Relaxed structures from a DFT study of a regular O atom near the interface of amorphous HfO2 on amorphous In3GaZn2O8

They can include metastable forms and reference structures, such as a clean host or a free molecule. Learned potentials proposed many of the starting structures, and made any amorphous part.

A reaction's end (Ga10HHf40In30O160Zn20, charge +1), relaxed in r2SCAN:
261
Lattice="11 0 0 0 11 0 0 0 26.6804" pbc="T T T"
O 4.357 5.725 0.322
In 1.762 9.271 0.283
O 5.094 0.053 0.443
Zn 7.229 7.085 0.595
O 3.5 8.237 0.71
Ga 0.816 4.078 0.754
In 9.627 1.838 0.945
O 10.512 5.404 0.925
Zn 5.064 1.877 1.113
O 0.476 7.769 1.127
O 7.047 5.253 1.334
O 7.376 9.754 1.456
O 8.894 7.358 1.56
In 9.563 9.413 1.795
In 5.021 9.494 1.814
O 0.577 2.594 1.904
O 0.671 10.219 1.885
In 1.884 0.945 1.981
O 1.915 5.03 2.013
In 3.569 6.472 2.05
Zn 7.235 0.454 2.379
O 3.576 2.144 2.436
Zn 5.951 4.139 2.442
In 8.88 5.271 2.36
Ga 0.703 6.448 2.437
O 9.236 0.429 2.481
O 6.458 2.307 2.49
O 9.154 3.207 2.765
O 3.139 10.353 2.842
O 4.901 7.828 3.194
Zn 3.058 3.781 3.322
O 2.09 7.333 3.318
O 4.623 5.064 3.412
O 5.774 10.685 3.522
O 10.464 5.942 3.69
In 1.503 9.261 3.679
Zn 4.194 0.761 3.829
H 4.184 8.127 3.78
O 10.226 9.089 3.877
Zn 7.764 2.463 3.991
In 0.008 3.346 3.989
O 7.833 5.557 4.241
O 0.7 1.244 4.257
In 9.934 0.123 4.527
In 5.782 6.474 4.748
In 9.208 7.381 4.685
O 1.865 3.942 4.788
O 7.239 8.05 4.827
O 7.983 0.669 4.926
In 6.617 9.909 5.31
O 3.483 1.307 5.476
O 9.794 3.619 5.637
O 7.047 3.066 5.703
O 3.827 6.884 5.7
O 1.832 9.279 5.739
Ga 8.097 4.609 5.882
In 1.533 1.125 6.241
In 2.594 5.238 6.255
O 4.717 9.683 6.297
O 6.329 5.456 6.435
O 10.645 0.026 6.52
Ga 3.327 8.449 6.542
O 9.872 7.936 6.56
Ga 4.248 0.386 6.899
Zn 5.495 3.549 6.928
In 7.62 1.387 6.971
Zn 0.309 9.156 6.979
O 7.439 10.312 7.191
O 5.556 1.539 7.42
O 8.838 5.296 7.449
O 3.817 4.215 7.53
O 0.992 5.519 7.483
In 10.574 3.953 7.683
O 2.723 0.268 7.891
O 0.851 2.237 7.924
Ga 9.142 7.037 7.953
O 9.069 2.305 8.083
Zn 6.364 6.033 8.236
O 2.822 8.076 8.27
In 10.31 0.561 8.573
O 6.322 4.049 8.838
O 7.535 7.535 8.762
O 0.489 9.744 8.856
Zn 1.456 6.709 8.987
In 7.02 9.656 9.1
O 10.411 7.006 9.294
Zn 5.407 1.285 9.437
Zn 2.122 1.928 9.365
In 2.626 9.781 9.53
In 4.299 4.445 9.595
O 4.96 10.351 9.592
O 7.281 1.162 9.695
O 9.049 10.01 9.728
In 8.012 3.328 9.767
O 10.037 4.222 9.806
O 3.978 2.42 9.89
O 5.267 6.412 9.855
O 2.635 5.643 10.245
Ga 10.506 8.784 10.262
O 10.424 1.188 10.526
O 2.303 0.443 10.74
O 1.335 8.018 10.713
Ga 9.794 5.893 10.79
In 7.009 7.055 11.035
In 3.749 7.19 11.121
O 1.649 2.954 11.195
O 8.002 5.245 11.176
O 6.648 9.087 11.178
In 8.523 0.538 11.255
O 9.166 7.649 11.343
In 10.599 3.02 11.596
O 3.538 9.151 11.614
Ga 5.147 10.116 11.571
O 8.484 2.669 11.777
Zn 0.76 0.377 11.858
In 3.555 1.909 11.935
O 4.057 4.073 12.08
In 2.023 4.783 12.119
O 10.8 9.686 12.083
O 5.433 0.883 12.226
O 10.862 5.228 12.189
O 5.387 6.767 12.555
In 1.344 8.347 12.795
Zn 8.057 4.2 12.911
In 9.133 8.788 13.113
O 8.072 10.689 13.057
O 10.818 1.508 13.161
O 2.584 6.591 13.198
Ga 4.984 5.099 13.259
O 2.608 0.989 13.575
O 5.211 9.852 13.683
O 6.399 4.099 13.799
O 10.714 7.5 13.887
O 1.233 3.931 13.97
Zn 5.87 8.046 14.001
O 7.72 7.685 14.068
Hf 6.361 0.425 14.216
Zn 3.385 10.362 14.336
O 9.194 4.596 14.426
Hf 10.973 5.587 14.39
Zn 9.773 0.729 14.679
Hf 1.184 2.032 14.695
O 2.236 8.77 14.69
O 4.314 5.296 14.997
O 5.201 1.938 15.093
Hf 3.141 6.986 15.349
O 8.075 0.461 15.401
O 0.477 10.951 15.385
Zn 8.286 6.71 15.571
O 10.437 2.439 15.673
O 4.894 7.979 15.685
Hf 5.818 3.906 15.769
O 1.489 5.919 15.85
O 2.467 2.386 16.23
O 5.856 10.77 16.181
O 9.997 5.958 16.273
O 3.117 10.725 16.29
O 7.479 2.82 16.39
Hf 9.254 3.867 16.447
O 6.942 5.462 16.394
Hf 1.364 9.743 16.658
Hf 4.339 1.214 16.84
O 7.643 7.957 17.048
Hf 5.817 8.95 17.205
Hf 7.79 0.935 17.323
O 2.517 7.835 17.309
O 4.657 3.432 17.352
O 10.805 8.302 17.372
O 0.141 4.128 17.61
Hf 0.643 6.431 17.664
O 9.484 10.697 17.657
Hf 2.026 3.331 17.91
O 9.254 2.098 18.236
O 8.617 4.656 18.243
O 5.942 1.289 18.31
Hf 9.045 8.822 18.329
Hf 7.068 6.036 18.355
O 5.305 7.403 18.435
O 4.492 9.917 18.538
O 7.231 10.042 18.528
O 1.302 10.673 18.473
O 3.368 1.895 18.672
O 2.192 5.198 18.728
O 0.906 2.142 19.12
Hf 10.495 0.576 19.215
Hf 3.579 8.16 19.328
Hf 5.237 3.013 19.422
Hf 10.052 3.692 19.438
O 5.979 4.839 19.379
O 10.678 5.888 19.519
O 8.345 7.205 19.493
O 1.469 7.73 19.743
O 10.015 9.492 19.999
Hf 5.92 10.722 20.041
Hf 2.514 0.674 20.072
O 6.843 2.459 20.473
Hf 1.527 5.787 20.636
O 4.532 1.066 20.721
O 9.832 1.945 20.689
O 3.618 6.617 20.653
O 2.731 9.706 20.731
O 8.755 4.529 20.785
O 5.123 9.076 20.941
O 0.648 0.191 21
O 0.502 3.994 21.039
O 4.283 3.707 21.127
Hf 9.295 6.387 21.143
Hf 0.705 9.089 21.186
O 7.361 10.716 21.39
O 2.306 1.932 21.699
O 0.104 6.989 21.901
Hf 7.468 3.505 21.962
Hf 0.322 2.139 22.058
O 8.014 7.65 22.09
Hf 4.409 5.512 22.176
O 6.42 5.239 22.381
O 2.271 5.649 22.537
Hf 4.144 2.174 22.626
Hf 3.915 9.151 22.573
Hf 8.203 9.559 22.663
O 1.965 8.576 22.828
O 10.223 9.405 22.803
O 4.173 0.057 23.098
O 6.193 2.387 23.226
O 8.927 2.63 23.214
O 8.863 5.446 23.157
O 4.791 7.367 23.288
O 4.057 4.088 23.613
O 0.616 0.675 23.722
O 0.472 3.248 23.799
Hf 7.26 6.636 23.799
Hf 1.343 6.879 23.797
O 8.637 10.939 24.247
O 7.239 8.701 24.273
Hf 9.777 4.179 24.489
Hf 7.554 1.723 24.612
O 3.216 1.883 24.55
Hf 10.524 10.254 24.69
O 6.146 0.231 24.861
O 10.912 5.919 24.897
O 3.764 9.222 24.857
O 5.799 5.832 25.036
O 2.789 6.305 25.065
Hf 4.135 0.157 25.226
Hf 1.18 1.891 25.268
O 0.599 8.506 25.257
O 8.061 3.545 25.41
Hf 3.815 4.309 25.572
O 8.344 6.49 25.597
Hf 4.46 7.383 25.551
Hf 7.294 9.992 26.064
O 10.852 0.581 26.199
O 10.592 3.137 26.184
O 9.3 9.198 26.234
O 5.241 3.12 26.335
O 2.149 3.517 26.291
Zn 6.673 4.515 26.255
Hf 10.127 7.155 26.357
O 2.396 0.322 26.49
O 7.949 1.014 26.576
O 5.991 8.353 26.615

A reaction's end (Ga10HHf40In30O160Zn20, charge +1), relaxed in r2SCAN:
261
Lattice="11 0 0 0 11 0 0 0 26.6804" pbc="T T T"
In 1.756 9.252 0.235
O 4.409 5.733 0.288
O 5.064 0.029 0.502
Ga 0.865 4.096 0.748
O 3.498 8.26 0.717
In 9.633 1.851 0.943
O 10.542 5.404 0.934
Zn 5.064 1.886 1.065
O 0.484 7.773 1.153
O 7.041 5.334 1.425
Zn 6.948 7.419 1.388
O 7.413 9.659 1.468
O 8.895 7.36 1.598
In 9.608 9.422 1.779
In 1.902 0.968 1.915
O 0.605 2.632 1.932
In 4.88 9.518 1.931
O 0.692 10.237 1.85
O 1.988 5.09 1.974
In 3.692 6.511 2.033
Zn 7.211 0.442 2.227
In 8.92 5.268 2.338
O 3.577 2.171 2.407
Zn 5.926 4.122 2.371
Ga 0.775 6.461 2.437
O 9.221 0.428 2.479
O 6.425 2.289 2.495
O 5.397 7.615 2.744
O 9.141 3.203 2.772
O 3.121 10.42 2.895
Zn 3.051 3.816 3.273
O 4.627 5.043 3.426
O 2.191 7.368 3.365
O 5.773 10.725 3.516
O 10.538 5.949 3.682
In 1.498 9.312 3.652
Zn 4.221 0.86 3.823
O 10.274 9.114 3.874
Zn 7.715 2.447 3.97
In 10.987 3.325 3.992
O 7.921 5.616 4.245
O 0.668 1.24 4.279
In 9.898 0.135 4.521
In 5.902 6.542 4.541
O 1.849 3.956 4.738
H 2.976 7.091 4.676
In 9.272 7.394 4.653
O 7.321 8.127 4.796
O 7.966 0.713 4.952
In 6.618 9.946 5.289
O 3.466 1.327 5.482
O 3.516 6.938 5.529
O 9.794 3.66 5.646
O 7.033 3.124 5.696
O 1.776 9.362 5.729
Ga 8.098 4.645 5.86
In 1.512 1.052 6.24
In 2.491 5.111 6.307
O 6.231 5.586 6.332
O 4.703 9.679 6.281
O 10.583 0.026 6.532
Ga 3.25 8.558 6.55
O 9.885 7.9 6.556
Ga 4.251 0.403 6.887
Zn 5.492 3.608 6.884
In 7.595 1.421 6.977
Zn 0.25 9.17 6.985
O 7.392 10.344 7.191
O 5.533 1.581 7.408
O 3.841 4.285 7.537
O 8.761 5.294 7.467
O 0.932 5.502 7.525
In 10.524 3.931 7.7
O 2.723 0.217 7.871
O 0.852 2.228 7.906
Ga 9.12 7.031 7.948
O 9.052 2.314 8.091
Zn 6.325 6.075 8.171
O 2.813 8.064 8.243
In 10.286 0.567 8.581
O 7.514 7.552 8.743
O 6.316 4.095 8.789
O 0.473 9.75 8.855
Zn 1.437 6.711 9.008
In 6.997 9.659 9.091
O 10.386 7.013 9.292
Zn 5.382 1.289 9.426
Zn 2.091 1.94 9.373
In 2.612 9.77 9.541
In 4.316 4.458 9.616
O 4.947 10.36 9.586
O 7.257 1.205 9.692
O 9.025 10.025 9.721
In 7.982 3.357 9.77
O 10.014 4.226 9.811
O 5.257 6.432 9.839
O 3.957 2.433 9.872
O 2.632 5.646 10.24
Ga 10.483 8.793 10.259
O 10.406 1.198 10.528
O 2.288 0.449 10.728
O 1.325 8.026 10.693
Ga 9.779 5.899 10.79
In 6.996 7.062 11.017
In 3.749 7.182 11.145
O 1.633 2.956 11.191
O 7.983 5.251 11.173
O 6.633 9.093 11.167
In 8.494 0.558 11.25
O 9.149 7.658 11.337
In 10.581 3.026 11.61
O 3.527 9.154 11.599
Ga 5.137 10.122 11.573
O 8.466 2.682 11.777
Zn 0.748 0.384 11.856
In 3.547 1.912 11.927
O 4.059 4.081 12.064
In 2.015 4.782 12.112
O 10.794 9.687 12.069
O 5.422 0.89 12.216
O 10.855 5.234 12.18
O 5.394 6.764 12.553
In 1.34 8.351 12.784
Zn 8.044 4.209 12.915
O 8.058 10.693 13.046
In 9.127 8.797 13.111
O 10.808 1.508 13.161
O 2.589 6.595 13.169
Ga 4.978 5.098 13.264
O 2.599 0.99 13.563
O 5.204 9.856 13.67
O 6.388 4.09 13.799
O 10.711 7.505 13.871
O 1.225 3.929 13.96
Zn 5.873 8.051 13.997
O 7.722 7.689 14.066
Hf 6.357 0.427 14.222
Zn 3.378 10.368 14.336
O 9.198 4.592 14.416
Hf 10.972 5.593 14.385
Zn 9.776 0.721 14.689
Hf 1.181 2.03 14.697
O 2.241 8.769 14.671
O 4.308 5.298 14.997
O 5.197 1.936 15.094
O 8.074 0.449 15.401
Hf 3.143 6.999 15.352
O 0.483 10.945 15.379
Zn 8.288 6.715 15.572
O 10.433 2.428 15.673
O 4.901 7.981 15.68
Hf 5.816 3.905 15.776
O 1.49 5.923 15.831
O 2.465 2.38 16.227
O 5.852 10.765 16.173
O 10.002 5.96 16.259
O 3.115 10.723 16.287
O 7.482 2.817 16.385
Hf 9.257 3.869 16.436
O 6.943 5.463 16.385
Hf 1.363 9.745 16.671
Hf 4.34 1.207 16.847
O 7.653 7.958 17.045
Hf 5.825 8.947 17.204
Hf 7.798 0.933 17.326
O 4.65 3.423 17.349
O 2.516 7.836 17.289
O 10.811 8.299 17.374
O 0.151 4.124 17.592
Hf 0.656 6.427 17.657
O 9.495 10.699 17.661
Hf 2.036 3.329 17.911
O 8.635 4.662 18.221
O 5.949 1.286 18.31
O 9.25 2.094 18.251
Hf 9.053 8.822 18.333
Hf 7.082 6.033 18.351
O 5.317 7.401 18.43
O 4.501 9.919 18.525
O 7.238 10.043 18.523
O 1.299 10.68 18.475
O 3.369 1.887 18.674
O 2.2 5.197 18.717
O 0.903 2.15 19.125
Hf 10.495 0.577 19.232
Hf 3.606 8.163 19.35
Hf 5.246 3.008 19.432
Hf 10.066 3.692 19.431
O 5.991 4.826 19.355
O 10.694 5.885 19.505
O 8.357 7.202 19.487
O 1.495 7.732 19.739
O 10.02 9.495 20.003
Hf 5.921 10.721 20.038
Hf 2.511 0.681 20.087
O 6.838 2.436 20.497
Hf 1.547 5.792 20.638
O 3.64 6.601 20.65
O 4.53 1.054 20.725
O 9.833 1.957 20.712
O 8.738 4.514 20.741
O 2.732 9.715 20.733
O 5.108 9.062 20.916
O 0.649 0.197 21.007
O 0.506 4.005 21.038
O 4.294 3.703 21.127
Hf 9.319 6.363 21.129
Hf 0.716 9.085 21.191
O 7.355 10.686 21.39
O 2.313 1.937 21.714
O 0.123 6.991 21.887
Hf 7.507 3.48 21.978
Hf 0.331 2.16 22.075
O 8.055 7.632 22.085
Hf 4.432 5.508 22.189
O 6.448 5.216 22.371
O 2.289 5.645 22.532
Hf 4.165 2.166 22.635
Hf 3.916 9.151 22.575
Hf 8.229 9.544 22.659
O 1.974 8.575 22.827
O 10.242 9.418 22.802
O 4.201 0.05 23.11
O 8.905 5.394 23.09
O 6.207 2.371 23.256
O 8.911 2.628 23.284
O 4.8 7.382 23.272
O 4.068 4.074 23.606
O 0.629 0.683 23.725
O 0.454 3.265 23.816
Hf 7.317 6.594 23.792
Hf 1.377 6.868 23.816
O 7.303 8.654 24.265
O 8.633 10.93 24.265
Hf 9.748 4.223 24.547
O 3.242 1.873 24.561
Hf 7.54 1.725 24.679
Hf 10.529 10.265 24.689
O 6.152 0.195 24.914
O 10.974 5.911 24.925
O 3.756 9.213 24.859
O 5.809 5.809 24.969
O 2.829 6.302 25.057
Hf 4.146 0.137 25.241
O 0.598 8.507 25.249
Hf 1.189 1.916 25.258
O 8.08 3.516 25.515
O 8.453 6.278 25.506
Hf 4.522 7.383 25.539
Hf 3.883 4.303 25.571
Hf 7.304 9.898 26.056
O 10.851 0.6 26.195
O 10.632 3.148 26.211
O 9.317 9.161 26.232
O 5.333 3.163 26.349
O 2.204 3.507 26.305
Zn 6.794 4.719 26.292
Hf 10.081 7.122 26.369
O 2.395 0.32 26.487
O 6.051 8.305 26.548
O 7.934 0.967 26.652

A reaction's end (Ga10HHf40In30O160Zn20, charge +1), relaxed in HSE06:
261
Lattice="11 0 0 0 11 0 0 0 26.6804" pbc="T T T"
O 5.227 3.424 0.022
O 4.37 5.916 0.336
In 1.709 9.286 0.257
O 5.046 0.095 0.476
Ga 0.817 4.111 0.744
O 3.485 8.354 0.747
In 9.624 1.864 0.941
O 10.489 5.417 0.933
Zn 4.978 1.876 1.136
O 0.455 7.78 1.093
Zn 6.975 7.402 1.179
O 7.073 5.39 1.376
O 7.419 9.74 1.419
O 8.882 7.408 1.57
In 9.579 9.453 1.778
O 0.575 2.633 1.915
In 4.801 9.633 1.889
O 0.662 10.222 1.899
In 1.841 0.968 1.973
Zn 5.791 4.148 2.049
O 1.938 5.102 1.955
In 3.606 6.594 2.086
Zn 7.194 0.466 2.288
In 8.875 5.285 2.381
Ga 0.705 6.478 2.406
O 9.216 0.461 2.471
O 3.51 2.17 2.472
O 6.411 2.32 2.483
O 5.527 7.776 2.672
O 9.143 3.234 2.798
O 3.069 10.435 2.926
Zn 3.017 3.871 3.257
O 4.633 5.112 3.32
O 2.105 7.387 3.275
H 6.209 8.081 3.366
O 5.723 10.721 3.523
O 10.456 6.022 3.66
In 1.475 9.274 3.696
Zn 4.165 0.859 3.878
O 10.177 9.125 3.883
Zn 7.664 2.488 3.96
In 10.99 3.344 4.008
O 0.646 1.265 4.295
O 7.879 5.629 4.314
In 9.883 0.152 4.518
In 9.137 7.419 4.641
O 7.066 8.094 4.63
O 1.843 4.013 4.739
In 5.707 6.339 4.764
O 7.937 0.668 4.925
In 6.555 9.945 5.321
O 3.432 1.302 5.543
O 7.068 3.078 5.721
O 9.827 3.662 5.666
O 3.805 6.847 5.664
O 1.782 9.24 5.739
Ga 8.13 4.606 5.904
In 1.488 1.069 6.266
In 2.568 5.205 6.271
O 4.676 9.683 6.298
O 10.598 0.007 6.516
O 6.341 5.453 6.456
O 9.766 7.914 6.533
Ga 3.303 8.426 6.503
Ga 4.216 0.369 6.946
In 7.613 1.373 6.962
Zn 5.512 3.531 6.965
Zn 0.232 9.129 6.955
O 7.405 10.296 7.181
O 5.553 1.515 7.409
O 3.835 4.242 7.532
O 8.817 5.254 7.505
O 0.99 5.483 7.508
In 10.573 3.927 7.708
O 2.689 0.227 7.92
O 0.836 2.205 7.927
Ga 9.123 6.999 7.96
O 9.063 2.267 8.073
O 2.804 8.063 8.235
Zn 6.358 5.999 8.267
In 10.286 0.537 8.582
O 7.52 7.518 8.76
O 0.441 9.714 8.837
O 6.313 4.022 8.865
Zn 1.463 6.696 8.998
In 7.014 9.623 9.095
O 10.395 6.985 9.291
Zn 5.418 1.283 9.444
Zn 2.112 1.88 9.372
In 2.581 9.728 9.534
In 4.283 4.426 9.602
O 5.001 10.349 9.568
O 7.289 1.196 9.717
O 9.02 10.005 9.732
In 8.018 3.31 9.769
O 10.028 4.189 9.813
O 3.968 2.407 9.887
O 5.261 6.372 9.882
O 2.64 5.634 10.264
Ga 10.48 8.767 10.259
O 10.411 1.164 10.528
O 2.296 0.399 10.743
O 1.313 8.027 10.7
Ga 9.789 5.869 10.789
In 7.002 7.028 11.035
O 1.643 2.928 11.194
O 8.004 5.236 11.175
In 3.769 7.145 11.168
O 6.633 9.045 11.166
In 8.512 0.538 11.258
O 9.159 7.632 11.334
O 3.558 9.114 11.55
Ga 5.148 10.097 11.543
In 10.602 2.993 11.598
O 8.5 2.664 11.779
Zn 0.747 0.354 11.86
In 3.548 1.884 11.924
O 4.045 4.048 12.091
In 2.021 4.751 12.117
O 10.789 9.66 12.084
O 5.414 0.857 12.21
O 10.867 5.201 12.175
O 5.403 6.731 12.571
In 1.318 8.305 12.783
Zn 8.046 4.18 12.915
O 8.055 10.67 13.037
In 9.123 8.773 13.094
O 10.828 1.496 13.167
O 2.593 6.575 13.163
Ga 4.971 5.069 13.273
O 2.618 0.987 13.568
O 5.206 9.844 13.675
O 6.389 4.074 13.804
O 10.702 7.471 13.86
O 1.238 3.917 13.96
Zn 5.875 8.039 13.996
O 7.731 7.711 14.091
Hf 6.361 0.408 14.21
Zn 3.379 10.351 14.335
O 9.196 4.581 14.424
Hf 10.973 5.563 14.377
Zn 9.793 0.729 14.711
Hf 1.199 2.016 14.693
O 2.234 8.755 14.651
O 4.316 5.29 15.005
O 5.214 1.923 15.101
Hf 3.137 6.99 15.345
O 8.075 0.464 15.389
O 0.499 10.949 15.4
Zn 8.293 6.71 15.577
O 10.456 2.44 15.672
O 4.893 7.971 15.683
Hf 5.825 3.898 15.777
O 1.491 5.907 15.823
O 2.475 2.371 16.234
O 5.87 10.766 16.185
O 10.012 5.948 16.255
O 3.128 10.713 16.291
O 7.487 2.815 16.398
Hf 9.264 3.86 16.444
O 6.951 5.454 16.393
Hf 1.381 9.738 16.681
Hf 4.346 1.211 16.845
O 7.649 7.947 17.062
Hf 5.82 8.94 17.2
Hf 7.791 0.929 17.316
O 4.664 3.404 17.349
O 2.491 7.828 17.268
O 10.804 8.297 17.384
O 0.153 4.127 17.604
Hf 0.654 6.423 17.641
O 9.478 10.7 17.669
Hf 2.033 3.33 17.905
O 9.263 2.097 18.235
O 8.645 4.667 18.226
O 5.949 1.283 18.326
Hf 9.047 8.823 18.338
Hf 7.087 6.03 18.352
O 5.318 7.401 18.438
O 4.503 9.907 18.527
O 7.228 10.036 18.521
O 1.298 10.682 18.48
O 3.373 1.903 18.681
O 2.197 5.194 18.719
O 0.916 2.152 19.126
Hf 10.498 0.586 19.22
O 5.988 4.821 19.341
Hf 5.243 3.009 19.443
Hf 10.067 3.695 19.432
Hf 3.634 8.159 19.386
O 10.707 5.898 19.511
O 8.364 7.202 19.49
O 1.524 7.74 19.758
O 10.018 9.506 20.006
Hf 5.905 10.72 20.022
Hf 2.508 0.702 20.09
O 6.837 2.467 20.503
Hf 1.55 5.799 20.636
O 4.529 1.067 20.728
O 9.847 1.96 20.691
O 8.744 4.526 20.745
O 3.641 6.586 20.673
O 2.732 9.74 20.743
O 5.086 9.053 20.908
O 0.651 0.212 21.003
O 0.502 4.011 21.038
Hf 9.325 6.371 21.126
O 4.319 3.716 21.173
Hf 0.723 9.1 21.18
O 7.335 10.682 21.372
O 2.317 1.952 21.723
O 0.127 6.998 21.891
Hf 7.481 3.529 21.973
Hf 0.329 2.169 22.066
O 8.061 7.643 22.074
Hf 4.404 5.515 22.241
O 6.424 5.261 22.381
O 2.272 5.649 22.548
Hf 3.905 9.176 22.574
Hf 8.249 9.555 22.621
Hf 4.162 2.183 22.655
O 1.974 8.578 22.814
O 10.262 9.428 22.793
O 4.204 0.069 23.113
O 8.873 5.418 23.092
O 8.925 2.65 23.229
O 6.209 2.4 23.253
O 4.794 7.419 23.283
O 0.633 0.708 23.728
O 4.073 4.08 23.681
O 0.448 3.272 23.813
Hf 7.282 6.643 23.775
Hf 1.353 6.892 23.807
O 7.316 8.7 24.225
O 8.648 10.939 24.222
Hf 9.752 4.229 24.511
Hf 7.581 1.722 24.614
O 3.241 1.867 24.587
Hf 10.543 10.277 24.675
O 3.704 9.242 24.845
O 6.147 0.247 24.908
O 10.935 5.939 24.907
O 5.761 5.858 24.988
O 2.817 6.328 25.061
Hf 4.129 0.148 25.239
O 0.606 8.533 25.235
Hf 1.188 1.933 25.267
O 8.045 3.536 25.426
O 8.393 6.332 25.504
Hf 4.495 7.459 25.549
Hf 3.842 4.44 25.632
Hf 7.336 9.963 26.025
O 10.86 0.607 26.19
O 10.595 3.158 26.198
Zn 6.869 4.8 26.226
O 9.324 9.189 26.205
O 2.164 3.571 26.275
Hf 10.053 7.147 26.363
O 2.384 0.329 26.521
O 6.042 8.396 26.48
O 7.975 1.014 26.574
